Relaxed point defects in Hf4Ir2Pd2AsSbSn2 (Pm)

Each is one defect in a periodic cell, named by the atoms that it adds and removes. Nearby atoms may have rearranged, and its site needn't be the most stable one. Unless it was free, the lattice is the bulk crystal's, which may come from another functional.

One interstitial He atom (As4HeHf16Ir8Pd8Sb4Sn8), relaxed in r2SCAN with the lattice free:
49
Lattice="7.1454 0.0001 8.0058 6.6445 -0.0001 -7.5797 -6.8949 8.3972 -0.2131" pbc="T T T"
Sn 4.895 2.127 -6.895
Hf 6.752 0.016 -6.118
Hf 3.268 4.088 -5.351
Sb 0.991 6.292 -4.75
Pd 5.291 2.095 -4.342
He 3.412 6.292 -4.204
Ir 1.441 4.23 -3.142
Ir 1.441 8.354 -3.142
Sn -1.414 8.388 -3.041
Sn 5.427 4.183 -2.805
Hf 3.195 2.072 -2.293
Hf 3.225 6.292 -2.163
Hf 0.068 2.076 -1.508
Hf 0.032 6.292 -1.439
Hf 6.963 2.111 -1.295
Hf 6.977 6.292 -1.3
As -5.159 8.354 -0.854
Pd -2.567 4.244 -0.656
As 1.717 4.163 -0.702
Pd -2.567 8.34 -0.656
As 8.612 0.024 -0.489
Pd 4.283 4.162 -0.405
As 8.631 4.23 -0.427
Pd 11.178 0.025 -0.192
Ir -4.424 6.292 0.433
Ir 2.408 6.292 0.442
Ir 2.44 2.063 0.516
Ir 9.335 2.124 0.729
Sn -1.764 6.292 0.84
Sn 5.145 2.059 0.898
Sn 5.102 6.292 0.892
Hf 0.173 4.218 1.484
Hf 0.173 8.366 1.484
Hf 7.002 4.171 1.675
Hf 3.518 0.098 2.442
Hf 3.624 4.13 2.522
Hf 10.519 0.057 2.735
Sb 1.715 6.292 3.04
Sb 1.437 2.109 3.055
Sb 8.332 2.077 3.268
Pd -0.881 6.292 3.32
Pd 5.542 2.092 3.451
Pd 5.429 6.292 3.452
Ir 1.686 4.173 4.718
Ir 8.581 0.014 4.931
Sn 5.677 0.004 4.988
Sn 5.731 4.196 4.965
Hf 3.446 2.115 5.5
Hf 3.493 6.292 5.543
